Relaxed structures: P-3m1 SnSe2(0001) on R-3 ScCl3(0001)

3 cells of SnSe2(0001) on 1 of ScCl3(0001), with [01-10] along [1-210]; the film is strained by −4.4% and −4.4% in the plane and +4.3% along its normal. The learned potential PET-MAD placed the film on the substrate, for up to three pairs of terminations. DFT then relaxed up to 6 Å on each side of the interface, with the rest of the substrate held and the rest of the film rigid, and the same atoms of each slab alone.

The interface (24 Cl, 8 Sc, 24 Se and 12 Sn atoms), relaxed in r2SCAN+rVV10:
68
Lattice="6.3481 0 0 -3.174 5.4976 0 0 0 60.48" pbc="T T F"
Cl 4.307 0.133 7.117
Cl 1.132 1.699 7.116
Cl 4.08 3.667 7.117
Sc 6.345 0.001 8.534
Sc 3.17 1.834 8.535
Cl 2.043 0.128 9.945
Cl 5.213 1.708 9.948
Cl 2.257 3.662 9.946
Cl 0.92 1.835 13.016
Cl -2.046 3.783 13.016
Cl 1.125 5.378 13.016
Sc 0 0 14.43
Sc 0 3.665 14.431
Cl -0.92 1.831 15.844
Cl 2.049 3.785 15.844
Cl -1.129 5.379 15.844
Cl 4.094 0.002 18.886
Cl 1.128 1.951 18.886
Cl 4.299 3.545 18.886
Sc 3.174 1.833 20.3
Sc 0 3.665 20.299
Cl -1.125 1.953 21.714
Cl 2.046 3.547 21.714
Cl -0.92 5.496 21.714
Cl 4.382 0.157 24.766
Cl 1.207 1.746 24.764
Cl 4.163 3.705 24.758
Sc 0.08 0.038 26.176
Sc 3.254 1.871 26.174
Cl 2.129 0.16 27.584
Cl 5.303 1.755 27.581
Cl 2.342 3.704 27.589
Se 4.397 0.072 30.768
Se 1.223 1.909 30.767
Se -1.948 3.74 30.767
Sn 2.283 0.073 32.393
Sn -0.891 1.908 32.393
Sn 2.283 3.739 32.393
Se 0.166 0.075 34.016
Se 3.341 1.906 34.017
Se 0.168 3.74 34.02
Se 2.312 0.089 37.279
Se -0.862 1.922 37.279
Se 2.312 3.755 37.279
Sn 0.196 0.092 38.912
Sn 3.37 1.924 38.912
Sn 0.196 3.757 38.912
Se 4.428 0.089 40.543
Se 1.254 1.921 40.543
Se -1.92 3.754 40.543
Se 2.312 0.089 43.766
Se -0.862 1.922 43.766
Se 2.312 3.755 43.766
Sn 0.196 0.092 45.4
Sn 3.37 1.924 45.4
Sn 0.196 3.757 45.4
Se 4.428 0.089 47.031
Se 1.254 1.921 47.031
Se -1.92 3.754 47.031
Se 2.312 0.091 50.216
Se -0.862 1.924 50.216
Se 2.312 3.756 50.216
Sn 0.199 0.094 51.846
Sn 3.373 1.927 51.846
Sn 0.199 3.759 51.846
Se 4.429 0.093 53.47
Se 1.255 1.926 53.47
Se -1.919 3.759 53.47

The strained slab of P-3m1 SnSe2(0001) alone (24 Se and 12 Sn atoms), relaxed in r2SCAN+rVV10:
36
Lattice="6.3481 0 0 -3.174 5.4976 0 0 0 35.84" pbc="T T F"
Se 4.441 0.096 6.584
Se 1.267 1.928 6.583
Se -1.907 3.76 6.584
Sn 2.325 0.095 8.208
Sn -0.849 1.928 8.208
Sn 2.325 3.761 8.208
Se 0.209 0.095 9.832
Se 3.383 1.928 9.832
Se 0.209 3.76 9.832
Se 2.328 0.099 13.025
Se -0.846 1.932 13.025
Se 2.328 3.764 13.025
Sn 0.212 0.101 14.659
Sn 3.386 1.934 14.659
Sn 0.212 3.766 14.659
Se 4.444 0.098 16.29
Se 1.27 1.931 16.29
Se -1.904 3.763 16.29
Se 2.328 0.099 19.512
Se -0.846 1.932 19.512
Se 2.328 3.764 19.512
Sn 0.212 0.101 21.146
Sn 3.386 1.934 21.146
Sn 0.212 3.766 21.146
Se 4.444 0.098 22.777
Se 1.27 1.931 22.777
Se -1.904 3.763 22.777
Se 2.328 0.101 25.962
Se -0.846 1.933 25.962
Se 2.328 3.766 25.962
Sn 0.215 0.104 27.593
Sn 3.389 1.936 27.593
Sn 0.215 3.769 27.593
Se 4.446 0.103 29.216
Se 1.271 1.936 29.216
Se -1.903 3.768 29.216
